Relaxed structures: P63/mmc WS2(0001) on Fd-3m Si(110)

12 cells of WS2(0001) on 5 of Si(110), with [1-210] along [1-11]; the film is strained by +1.0% and −1.0% in the plane and +0.5% along its normal. The learned potential PET-MAD placed the film on the substrate, for up to three pairs of terminations. DFT then relaxed up to 6 Å on each side of the interface, with the rest of the substrate held and the rest of the film rigid, and the same atoms of each slab alone.

The interface (10 H, 96 S, 120 Si and 48 W atoms), relaxed in r2SCAN+rVV10:
274
Lattice="-7.6806 5.431 0 -3.8403 -10.862 0 0 0 60.48" pbc="T T F"
H -3.832 -8.639 6.756
H -9.589 -6.282 6.756
H -5.749 -6.282 6.756
H -7.672 -3.208 6.756
H -3.832 -3.208 6.756
H -9.589 -0.851 6.756
H -5.749 -0.851 6.756
H -1.909 -0.851 6.756
H -7.672 2.223 6.756
H -3.832 2.223 6.756
Si -3.832 -9.507 7.973
Si -9.593 -5.411 7.972
Si -5.753 -5.411 7.972
Si -1.913 -5.411 7.972
Si -7.672 -4.076 7.973
Si -3.832 -4.076 7.973
Si -5.753 0.02 7.972
Si -1.913 0.02 7.972
Si -7.672 1.355 7.973
Si -3.832 1.355 7.973
Si -7.675 -8.139 9.872
Si -3.834 -8.139 9.872
Si -9.594 -6.785 9.871
Si -5.754 -6.785 9.871
Si -7.675 -2.708 9.872
Si -3.834 -2.708 9.872
Si -9.594 -1.354 9.871
Si -5.754 -1.354 9.871
Si -1.913 -1.354 9.871
Si -7.675 2.723 9.872
Si -3.836 -9.503 11.785
Si -9.598 -5.427 11.786
Si -5.758 -5.427 11.786
Si -1.918 -5.427 11.786
Si -7.677 -4.072 11.785
Si -3.836 -4.072 11.785
Si -5.758 0.004 11.786
Si -1.918 0.004 11.786
Si -7.677 1.359 11.785
Si -3.836 1.359 11.785
Si -3.84 -8.147 13.699
Si -5.76 -6.789 13.699
Si -7.681 -2.716 13.699
Si -3.84 -2.716 13.699
Si -9.601 -1.358 13.699
Si -5.76 -1.358 13.699
Si -1.92 -1.358 13.699
Si -7.681 2.716 13.699
Si -3.84 2.716 13.699
Si -5.76 4.073 13.699
Si -3.84 -9.504 15.62
Si -9.601 -5.431 15.62
Si -5.76 -5.431 15.62
Si -1.92 -5.431 15.62
Si -7.681 -4.073 15.62
Si -3.84 -4.073 15.62
Si -5.76 0 15.62
Si -1.92 0 15.62
Si -7.681 1.358 15.62
Si -3.84 1.358 15.62
Si -3.84 -8.147 17.54
Si -5.76 -6.789 17.54
Si -7.681 -2.716 17.54
Si -3.84 -2.716 17.54
Si -9.601 -1.358 17.54
Si -5.76 -1.358 17.54
Si -1.92 -1.358 17.54
Si -7.681 2.716 17.54
Si -3.84 2.715 17.54
Si -5.76 4.073 17.54
Si -3.84 -9.504 19.46
Si -9.601 -5.431 19.46
Si -5.76 -5.431 19.46
Si -1.92 -5.431 19.46
Si -7.681 -4.073 19.46
Si -3.84 -4.073 19.46
Si -5.76 0 19.46
Si -1.92 0 19.46
Si -7.681 1.358 19.46
Si -3.84 1.358 19.46
Si -3.84 -8.147 21.38
Si -5.76 -6.789 21.38
Si -7.681 -2.716 21.38
Si -3.84 -2.716 21.38
Si -9.601 -1.358 21.38
Si -5.76 -1.358 21.38
Si -1.92 -1.358 21.38
Si -7.681 2.716 21.38
Si -3.84 2.715 21.38
Si -5.76 4.073 21.38
Si -3.84 -9.504 23.3
Si -9.601 -5.431 23.3
Si -5.76 -5.431 23.3
Si -1.92 -5.431 23.3
Si -7.681 -4.073 23.3
Si -3.84 -4.073 23.3
Si -5.76 0 23.3
Si -1.92 0 23.3
Si -7.681 1.358 23.3
Si -3.84 1.358 23.3
Si -3.823 -8.153 25.218
Si -7.687 -8.13 25.204
Si -5.741 -6.803 25.204
Si -7.686 -2.74 25.233
Si -3.837 -2.705 25.215
Si -9.589 -1.351 25.236
Si -5.767 -1.372 25.216
Si -1.928 -1.335 25.237
Si -7.698 2.709 25.231
Si -5.775 4.055 25.2
Si -9.614 -5.518 27.14
Si -5.723 -5.393 27.096
Si -7.698 -4.139 27.128
Si -5.751 0.009 27.149
Si -1.925 0.108 27.126
Si -3.793 -9.474 27.157
Si -1.952 -5.379 27.17
Si -3.835 -3.984 27.175
Si -7.669 1.336 27.174
Si -3.867 1.403 27.153
Si -5.774 -1.828 28.547
Si -5.646 -7.109 28.639
Si -9.653 -1.806 28.554
Si -2.047 -1.607 28.669
Si -7.574 3.097 28.689
Si -7.818 -7.78 28.766
Si -7.724 -2.935 29.147
Si -3.822 -8.419 29.295
Si -3.867 -2.919 29.3
Si -9.617 -6.42 29.357
S -4.863 -7.881 32.138
S -7.405 -6.079 32.119
S -4.544 -4.741 32.121
S -9.965 -4.269 32.107
S -1.648 -3.382 32.105
S -7.086 -2.93 32.143
S -4.218 -1.557 32.121
S -9.657 -1.111 32.108
S -1.332 -0.203 32.088
S -6.776 0.247 32.104
S -3.899 1.61 32.097
S -6.458 3.4 32.129
W -3.039 -8.046 33.68
W -5.601 -6.229 33.708
W -2.721 -4.876 33.676
W -8.158 -4.421 33.689
W -5.27 -3.069 33.689
W -2.392 -1.71 33.663
W -7.836 -1.259 33.677
W -4.96 0.108 33.678
W -2.081 1.459 33.667
W -7.522 1.904 33.687
W -4.636 3.27 33.673
W -7.196 5.082 33.663
S -4.857 -7.911 35.249
S -9.982 -4.281 35.242
S -1.66 -3.37 35.238
S -4.204 -1.556 35.238
S -9.654 -1.11 35.238
S -1.332 -0.206 35.225
S -6.774 0.242 35.242
S -3.892 1.607 35.236
S -6.457 3.419 35.238
S -7.426 -6.09 35.254
S -4.526 -4.726 35.257
S -7.092 -2.917 35.253
S -5.909 -9.391 38.363
S -3.029 -8.033 38.363
S -8.47 -7.58 38.363
S -5.589 -6.223 38.363
S -11.03 -5.77 38.363
S -2.709 -4.865 38.363
S -8.15 -4.412 38.363
S -5.269 -3.055 38.363
S -2.389 -1.697 38.363
S -7.83 -1.244 38.363
S -4.949 0.114 38.363
S -7.51 1.924 38.363
W -4.846 -7.885 39.926
W -7.406 -6.075 39.926
W -4.526 -4.717 39.926
W -9.966 -4.265 39.926
W -1.646 -3.359 39.926
W -7.086 -2.907 39.926
W -4.206 -1.549 39.926
W -9.646 -1.096 39.926
W -1.326 -0.191 39.926
W -6.766 0.261 39.926
W -3.886 1.619 39.926
W -6.446 3.429 39.926
S -5.91 -9.39 41.489
S -3.029 -8.032 41.489
S -8.47 -7.58 41.489
S -5.59 -6.222 41.489
S -11.03 -5.769 41.489
S -2.709 -4.864 41.489
S -8.15 -4.412 41.489
S -5.269 -3.054 41.489
S -2.389 -1.696 41.489
S -7.83 -1.244 41.489
S -4.949 0.114 41.489
S -7.51 1.925 41.489
S -4.85 -7.879 44.6
S -7.41 -6.068 44.6
S -4.53 -4.711 44.6
S -9.971 -4.258 44.6
S -1.65 -3.353 44.6
S -7.09 -2.9 44.6
S -4.21 -1.542 44.6
S -9.651 -1.09 44.6
S -1.33 -0.185 44.6
S -6.77 0.268 44.6
S -3.89 1.626 44.6
S -6.45 3.436 44.6
W -5.913 -9.383 46.162
W -3.033 -8.026 46.162
W -8.473 -7.573 46.162
W -5.593 -6.215 46.162
W -11.034 -5.763 46.162
W -2.713 -4.857 46.162
W -8.153 -4.405 46.162
W -5.273 -3.047 46.162
W -2.393 -1.689 46.162
W -7.833 -1.237 46.162
W -4.953 0.121 46.162
W -7.513 1.931 46.162
S -4.849 -7.879 47.725
S -7.409 -6.068 47.725
S -4.529 -4.71 47.725
S -9.97 -4.258 47.725
S -1.649 -3.353 47.725
S -7.089 -2.9 47.725
S -4.209 -1.542 47.725
S -9.649 -1.09 47.725
S -1.329 -0.185 47.725
S -6.769 0.268 47.725
S -3.889 1.626 47.725
S -6.449 3.436 47.725
S -3.038 -8.035 50.779
S -5.599 -6.225 50.779
S -2.718 -4.867 50.779
S -8.159 -4.415 50.779
S -5.279 -3.057 50.779
S -2.398 -1.699 50.779
S -7.839 -1.246 50.779
S -4.959 0.111 50.779
S -2.078 1.469 50.779
S -7.519 1.922 50.779
S -4.639 3.279 50.779
S -7.199 5.09 50.779
W -4.857 -7.89 52.341
W -7.417 -6.079 52.341
W -4.537 -4.722 52.341
W -9.977 -4.269 52.341
W -1.656 -3.364 52.341
W -7.097 -2.911 52.341
W -4.216 -1.553 52.341
W -9.657 -1.101 52.341
W -1.336 -0.196 52.341
W -6.777 0.257 52.341
W -3.896 1.615 52.341
W -6.457 3.425 52.341
S -3.038 -8.037 53.902
S -5.599 -6.227 53.902
S -2.718 -4.869 53.902
S -8.159 -4.416 53.902
S -5.279 -3.058 53.902
S -2.398 -1.701 53.902
S -7.839 -1.248 53.902
S -4.959 0.11 53.902
S -2.079 1.467 53.902
S -7.519 1.92 53.902
S -4.639 3.278 53.902
S -7.199 5.088 53.902

The strained slab of P63/mmc WS2(0001) alone (96 S and 48 W atoms), relaxed in r2SCAN+rVV10:
144
Lattice="-7.6806 5.431 0 -3.8403 -10.862 0 0 0 35.84" pbc="T T F"
S -4.851 -7.898 7.063
S -7.411 -6.088 7.063
S -4.53 -4.73 7.063
S -9.971 -4.278 7.063
S -1.651 -3.372 7.063
S -7.091 -2.92 7.063
S -4.211 -1.562 7.064
S -9.65 -1.11 7.064
S -1.33 -0.205 7.063
S -6.771 0.248 7.063
S -3.89 1.606 7.063
S -6.451 3.416 7.063
W -3.036 -8.046 8.625
W -5.596 -6.236 8.625
W -2.715 -4.878 8.625
W -8.156 -4.425 8.625
W -5.276 -3.067 8.625
W -2.396 -1.71 8.625
W -7.836 -1.257 8.625
W -4.956 0.1 8.625
W -2.075 1.458 8.625
W -7.516 1.911 8.625
W -4.636 3.269 8.625
W -7.196 5.079 8.625
S -4.853 -7.899 10.187
S -7.414 -6.088 10.187
S -4.533 -4.731 10.187
S -9.974 -4.278 10.187
S -1.653 -3.373 10.187
S -7.094 -2.92 10.186
S -4.214 -1.562 10.187
S -9.654 -1.11 10.187
S -1.333 -0.205 10.187
S -6.773 0.248 10.186
S -3.893 1.606 10.187
S -6.453 3.416 10.187
S -3.044 -8.056 13.238
S -5.604 -6.246 13.238
S -2.724 -4.888 13.238
S -8.164 -4.435 13.238
S -5.284 -3.078 13.238
S -2.404 -1.72 13.238
S -7.844 -1.267 13.238
S -4.964 0.091 13.238
S -2.084 1.448 13.238
S -7.524 1.901 13.238
S -4.644 3.259 13.238
S -7.204 5.069 13.238
W -4.861 -7.908 14.801
W -7.421 -6.098 14.801
W -4.541 -4.74 14.801
W -9.981 -4.288 14.801
W -1.661 -3.382 14.801
W -7.101 -2.93 14.801
W -4.221 -1.572 14.801
W -9.661 -1.119 14.801
W -1.341 -0.214 14.801
W -6.781 0.238 14.801
W -3.901 1.596 14.801
W -6.461 3.406 14.801
S -3.044 -8.055 16.364
S -5.604 -6.245 16.364
S -2.724 -4.887 16.364
S -8.165 -4.435 16.364
S -5.284 -3.077 16.364
S -2.404 -1.719 16.364
S -7.845 -1.267 16.364
S -4.964 0.091 16.364
S -2.084 1.449 16.364
S -7.524 1.902 16.364
S -4.644 3.259 16.364
S -7.205 5.07 16.364
S -4.865 -7.902 19.475
S -7.425 -6.091 19.475
S -4.545 -4.734 19.475
S -9.986 -4.281 19.475
S -1.665 -3.376 19.475
S -7.105 -2.923 19.475
S -4.225 -1.565 19.475
S -9.665 -1.113 19.475
S -1.345 -0.208 19.475
S -6.785 0.245 19.475
S -3.905 1.603 19.475
S -6.465 3.413 19.475
W -3.048 -8.049 21.037
W -5.608 -6.238 21.037
W -2.728 -4.88 21.037
W -8.168 -4.428 21.037
W -5.288 -3.07 21.037
W -2.408 -1.712 21.037
W -7.848 -1.26 21.037
W -4.968 0.098 21.037
W -2.088 1.456 21.037
W -7.528 1.908 21.037
W -4.648 3.266 21.037
W -7.208 5.076 21.037
S -4.864 -7.902 22.6
S -7.424 -6.091 22.6
S -4.544 -4.733 22.6
S -9.984 -4.281 22.6
S -1.664 -3.376 22.6
S -7.104 -2.923 22.6
S -4.224 -1.565 22.6
S -9.664 -1.113 22.6
S -1.344 -0.208 22.6
S -6.784 0.245 22.6
S -3.904 1.603 22.6
S -6.464 3.413 22.6
S -3.053 -8.058 25.654
S -5.614 -6.248 25.654
S -2.733 -4.89 25.654
S -8.174 -4.438 25.654
S -5.293 -3.08 25.654
S -2.413 -1.722 25.654
S -7.854 -1.269 25.654
S -4.973 0.088 25.654
S -2.093 1.446 25.654
S -7.534 1.899 25.654
S -4.653 3.256 25.654
S -7.214 5.067 25.654
W -4.871 -7.913 27.216
W -7.432 -6.102 27.216
W -4.551 -4.745 27.216
W -9.992 -4.292 27.216
W -1.671 -3.387 27.216
W -7.112 -2.934 27.216
W -4.231 -1.576 27.216
W -9.672 -1.124 27.216
W -1.351 -0.219 27.216
W -6.792 0.234 27.216
W -3.911 1.592 27.216
W -6.471 3.402 27.216
S -3.053 -8.06 28.777
S -5.613 -6.25 28.777
S -2.733 -4.892 28.777
S -8.174 -4.439 28.777
S -5.293 -3.081 28.777
S -2.413 -1.724 28.777
S -7.854 -1.271 28.777
S -4.973 0.087 28.777
S -2.093 1.444 28.777
S -7.534 1.897 28.777
S -4.654 3.255 28.777
S -7.214 5.065 28.777
